Relaxed structures: R-3m SrCN2(01-12) on P63/mmc MoTe2(0001)

5 cells of SrCN2(01-12) on 10 of MoTe2(0001), with [2-201] along [11-20]; the film is strained by +4.5% and −4.7% in the plane and +0.7% along its normal. The learned potential PET-MAD placed the film on the substrate, for up to three pairs of terminations. DFT then relaxed up to 6 Å on each side of the interface, with the rest of the substrate held and the rest of the film rigid, and the same atoms of each slab alone.

The interface (30 C, 40 Mo, 60 N, 30 Sr and 80 Te atoms), relaxed in r2SCAN+rVV10:
240
Lattice="-7.0916 0 0 -1.7729 -15.3538 0 0 0 57.6" pbc="T T F"
Te -7.097 -14.33 6.765
Te -3.551 -14.33 6.765
Te -5.324 -11.259 6.765
Te -1.778 -11.259 6.765
Te -7.097 -8.189 6.765
Te -3.551 -8.189 6.765
Te -5.324 -5.118 6.765
Te -1.778 -5.118 6.765
Te -7.097 -2.047 6.765
Te -3.551 -2.047 6.765
Mo -5.326 -13.306 8.554
Mo -1.78 -13.306 8.554
Mo -7.099 -10.235 8.554
Mo -3.553 -10.235 8.554
Mo -5.326 -7.164 8.554
Mo -1.78 -7.164 8.554
Mo -7.099 -4.094 8.554
Mo -3.553 -4.094 8.554
Mo -5.326 -1.023 8.554
Mo -1.78 -1.023 8.554
Te -7.098 -14.33 10.348
Te -3.552 -14.33 10.348
Te -5.325 -11.26 10.348
Te -1.779 -11.26 10.348
Te -7.098 -8.189 10.348
Te -3.552 -8.189 10.348
Te -5.325 -5.118 10.348
Te -1.779 -5.118 10.348
Te -7.097 -2.047 10.348
Te -3.552 -2.047 10.348
Te -5.319 -13.307 13.826
Te -1.773 -13.307 13.826
Te -7.092 -10.236 13.826
Te -3.546 -10.236 13.826
Te -5.319 -7.165 13.826
Te -1.773 -7.165 13.826
Te -7.092 -4.094 13.826
Te -3.546 -4.094 13.826
Te -5.319 -1.024 13.826
Te -1.773 -1.024 13.826
Mo -7.092 -14.33 15.622
Mo -3.546 -14.33 15.622
Mo -5.319 -11.259 15.622
Mo -1.773 -11.259 15.622
Mo -7.092 -8.189 15.622
Mo -3.546 -8.189 15.622
Mo -5.319 -5.118 15.622
Mo -1.773 -5.118 15.622
Mo -7.092 -2.047 15.622
Mo -3.546 -2.047 15.622
Te -5.319 -13.307 17.417
Te -1.773 -13.307 17.417
Te -7.092 -10.236 17.417
Te -3.546 -10.236 17.417
Te -5.319 -7.165 17.417
Te -1.773 -7.165 17.417
Te -7.092 -4.094 17.417
Te -3.546 -4.094 17.417
Te -5.319 -1.024 17.417
Te -1.773 -1.024 17.417
Te -7.092 -14.33 20.946
Te -3.546 -14.33 20.946
Te -5.319 -11.259 20.946
Te -1.773 -11.259 20.946
Te -7.092 -8.189 20.946
Te -3.546 -8.189 20.946
Te -5.319 -5.118 20.946
Te -1.773 -5.118 20.946
Te -7.092 -2.047 20.946
Te -3.546 -2.047 20.946
Mo -5.319 -13.307 22.741
Mo -1.773 -13.307 22.741
Mo -7.092 -10.236 22.741
Mo -3.546 -10.236 22.741
Mo -5.319 -7.165 22.741
Mo -1.773 -7.165 22.741
Mo -7.092 -4.094 22.741
Mo -3.546 -4.094 22.741
Mo -5.319 -1.024 22.741
Mo -1.773 -1.024 22.741
Te -7.092 -14.33 24.537
Te -3.546 -14.33 24.537
Te -5.319 -11.259 24.537
Te -1.773 -11.259 24.537
Te -7.092 -8.189 24.537
Te -3.546 -8.189 24.537
Te -5.319 -5.118 24.537
Te -1.773 -5.118 24.537
Te -7.092 -2.047 24.537
Te -3.546 -2.047 24.537
Te -5.319 -13.306 28.009
Te -1.763 -13.31 28.025
Te -7.085 -10.224 28.011
Te -3.532 -10.232 28.017
Te -5.305 -7.155 28.029
Te -1.76 -7.149 28.032
Te -7.083 -4.09 28.04
Te -5.311 -1.026 28.046
Te -1.771 -1.026 28.028
Te -3.535 -4.086 28.051
Mo -7.073 -14.319 29.824
Mo -3.555 -14.327 29.808
Mo -5.318 -11.258 29.797
Mo -1.753 -11.255 29.809
Mo -7.08 -8.186 29.815
Mo -3.53 -8.188 29.816
Mo -5.315 -5.116 29.836
Mo -1.756 -5.109 29.839
Mo -7.099 -2.044 29.834
Mo -3.528 -2.033 29.842
Te -5.306 -13.281 31.622
Te -1.779 -13.303 31.587
Te -7.078 -10.233 31.613
Te -3.539 -10.246 31.581
Te -5.298 -7.175 31.605
Te -1.762 -7.171 31.619
Te -7.073 -4.083 31.635
Te -3.541 -4.089 31.625
Te -5.323 -1.012 31.612
Te -1.76 -0.991 31.638
N -5.646 -14.999 34.675
N -8.109 -11.888 34.695
N -3.532 -8.784 34.7
N -6.057 -5.736 34.679
N -1.438 -2.714 34.666
C -4.589 -14.469 34.985
Sr -8.098 -14.433 34.986
C -7.042 -11.382 35.01
Sr -3.463 -11.336 35.013
Sr -5.974 -8.279 35.005
C -2.458 -8.308 35.033
C -4.99 -5.249 35.02
Sr -1.414 -5.245 34.974
Sr -3.889 -2.179 34.967
C -0.381 -2.194 34.991
N -3.522 -13.931 35.302
N -5.965 -10.869 35.332
N -6.404 -1.67 35.327
N -1.372 -7.826 35.374
N -3.91 -4.76 35.372
N -1.328 -5.183 37.544
N -3.819 -2.116 37.536
N -8.068 -14.408 37.553
N -3.448 -11.34 37.577
N -5.926 -8.261 37.572
C -7.046 -13.925 38.038
Sr -3.505 -13.93 37.979
Sr -5.974 -10.851 37.99
Sr -1.358 -7.773 38
C -7.397 -4.707 38.034
Sr -3.851 -4.707 37.995
Sr -6.345 -1.646 37.982
C -2.797 -1.638 38.028
C -2.424 -10.853 38.054
C -4.902 -7.779 38.052
N -6.023 -13.439 38.518
N -1.399 -10.363 38.526
N -3.878 -7.293 38.53
N -6.375 -4.228 38.524
N -1.775 -1.158 38.518
N -3.286 -13.73 40.56
N -5.768 -10.659 40.56
N -1.159 -7.588 40.56
N -3.641 -4.517 40.56
N -6.123 -1.447 40.56
Sr -5.829 -13.311 41.132
C -2.284 -13.307 41.133
C -4.766 -10.237 41.133
Sr -1.22 -10.24 41.132
C -7.248 -7.166 41.133
Sr -3.702 -7.169 41.132
Sr -6.184 -4.098 41.132
C -2.639 -4.095 41.133
C -5.121 -1.024 41.133
Sr -1.574 -1.028 41.132
N -8.373 -12.887 41.705
N -3.763 -9.816 41.705
N -6.245 -6.746 41.705
N -1.636 -3.675 41.705
N -4.118 -0.604 41.705
N -5.703 -12.978 43.7
N -8.185 -9.907 43.7
N -3.575 -6.836 43.7
N -6.057 -3.765 43.7
N -1.448 -0.695 43.7
Sr -8.246 -12.559 44.272
C -4.701 -12.556 44.273
C -7.183 -9.485 44.273
Sr -3.637 -9.488 44.272
Sr -6.119 -6.417 44.272
C -2.573 -6.414 44.273
C -5.056 -3.343 44.273
Sr -1.509 -3.346 44.272
Sr -3.991 -0.276 44.272
C -0.446 -0.272 44.273
N -8.308 -15.206 44.845
N -3.698 -12.135 44.845
N -6.18 -9.064 44.845
N -1.571 -5.994 44.845
N -4.053 -2.923 44.845
N -8.066 -12.439 46.892
N -3.457 -9.369 46.892
N -5.939 -6.298 46.892
N -1.329 -3.227 46.892
N -3.811 -0.156 46.892
Sr -8.104 -15.029 47.443
C -4.564 -15.03 47.378
C -7.046 -11.959 47.378
Sr -3.494 -11.958 47.443
Sr -5.976 -8.887 47.443
C -2.436 -8.888 47.378
C -4.918 -5.817 47.378
Sr -1.367 -5.816 47.443
C -7.4 -2.747 47.378
Sr -3.849 -2.745 47.443
N -3.542 -14.553 47.862
N -6.024 -11.482 47.862
N -1.414 -8.412 47.862
N -3.896 -5.341 47.862
N -6.378 -2.27 47.862
N -8.044 -15.003 50.103
N -3.434 -11.933 50.103
N -5.916 -8.862 50.103
N -1.307 -5.791 50.103
N -3.789 -2.72 50.103
Sr -3.485 -14.526 50.427
Sr -5.967 -11.455 50.427
Sr -1.357 -8.384 50.427
Sr -3.839 -5.314 50.427
Sr -6.322 -2.243 50.427
C -6.98 -14.487 50.475
C -2.37 -11.417 50.475
C -4.852 -8.346 50.475
C -7.335 -5.275 50.475
C -2.725 -2.204 50.475
N -5.927 -13.976 50.812
N -1.317 -10.905 50.812
N -3.8 -7.834 50.812
N -6.282 -4.763 50.812
N -1.672 -1.692 50.812

The strained slab of R-3m SrCN2(01-12) alone (30 C, 60 N and 30 Sr atoms), relaxed in r2SCAN+rVV10:
120
Lattice="-7.0916 0 0 -1.7729 -15.3538 0 0 0 30.24" pbc="T T F"
N -5.663 -14.973 7.045
N -8.145 -11.902 7.045
N -3.535 -8.831 7.045
N -6.018 -5.761 7.045
N -1.408 -2.69 7.045
C -4.606 -14.461 7.382
Sr -8.105 -14.426 7.41
C -7.088 -11.391 7.382
Sr -3.495 -11.355 7.41
Sr -5.978 -8.284 7.41
C -2.478 -8.32 7.382
C -4.961 -5.249 7.382
Sr -1.368 -5.213 7.41
C -0.351 -2.178 7.382
Sr -3.85 -2.143 7.41
N -3.536 -13.945 7.735
N -6.018 -10.874 7.735
N -1.409 -7.803 7.735
N -3.891 -4.732 7.735
N -6.373 -1.662 7.735
N -8.065 -14.403 9.969
N -3.455 -11.332 9.969
N -5.937 -8.261 9.969
N -1.328 -5.191 9.969
N -3.81 -2.12 9.969
Sr -3.503 -13.927 10.391
Sr -5.985 -10.856 10.391
Sr -1.375 -7.785 10.391
Sr -3.857 -4.715 10.391
Sr -6.34 -1.644 10.391
C -7.042 -13.923 10.455
C -2.432 -10.852 10.455
C -4.914 -7.781 10.454
C -7.396 -4.71 10.454
C -2.787 -1.64 10.454
N -6.018 -13.439 10.936
N -1.408 -10.369 10.936
N -3.89 -7.298 10.935
N -6.372 -4.227 10.936
N -1.763 -1.156 10.935
N -3.289 -13.742 12.976
N -5.771 -10.671 12.976
N -1.161 -7.6 12.976
N -3.644 -4.529 12.976
N -6.126 -1.459 12.976
Sr -5.832 -13.323 13.548
C -2.287 -13.319 13.548
Sr -1.223 -10.252 13.548
C -4.769 -10.248 13.548
C -7.251 -7.178 13.548
Sr -3.705 -7.181 13.548
Sr -6.187 -4.11 13.548
C -2.641 -4.107 13.548
C -5.124 -1.036 13.548
Sr -1.577 -1.04 13.548
N -8.376 -12.899 14.121
N -3.766 -9.828 14.121
N -6.248 -6.757 14.121
N -1.639 -3.687 14.121
N -4.121 -0.616 14.121
N -5.706 -12.99 16.116
N -8.188 -9.919 16.116
N -3.578 -6.848 16.116
N -6.061 -3.777 16.116
N -1.451 -0.707 16.116
Sr -8.249 -12.571 16.688
C -4.704 -12.567 16.688
C -7.186 -9.496 16.688
Sr -3.64 -9.5 16.688
Sr -6.122 -6.429 16.688
C -2.576 -6.426 16.688
C -5.058 -3.355 16.688
Sr -1.512 -3.358 16.688
Sr -3.994 -0.287 16.688
C -0.449 -0.284 16.688
N -8.311 -15.218 17.261
N -3.701 -12.147 17.261
N -6.183 -9.076 17.261
N -1.574 -6.005 17.261
N -4.056 -2.935 17.261
N -8.069 -12.451 19.307
N -3.46 -9.38 19.307
N -5.942 -6.31 19.307
N -1.332 -3.239 19.307
N -3.814 -0.168 19.307
C -4.567 -15.042 19.793
C -7.049 -11.971 19.793
C -2.439 -8.9 19.793
C -4.921 -5.829 19.793
C -7.403 -2.759 19.793
Sr -8.107 -15.04 19.858
Sr -3.497 -11.97 19.858
Sr -5.979 -8.899 19.858
Sr -1.369 -5.828 19.858
Sr -3.852 -2.757 19.858
N -3.545 -14.565 20.277
N -6.027 -11.494 20.277
N -1.417 -8.423 20.277
N -3.899 -5.353 20.277
N -6.381 -2.282 20.277
N -8.047 -15.015 22.518
N -3.437 -11.944 22.518
N -5.919 -8.874 22.518
N -1.31 -5.803 22.518
N -3.792 -2.732 22.518
Sr -3.488 -14.538 22.842
Sr -5.97 -11.467 22.842
Sr -1.36 -8.396 22.842
Sr -3.842 -5.325 22.842
Sr -6.324 -2.255 22.842
C -6.983 -14.499 22.89
C -2.373 -11.428 22.89
C -4.855 -8.358 22.89
C -7.338 -5.287 22.89
C -2.728 -2.216 22.89
N -5.93 -13.987 23.228
N -1.32 -10.917 23.228
N -3.803 -7.846 23.228
N -6.284 -4.775 23.228
N -1.675 -1.704 23.228
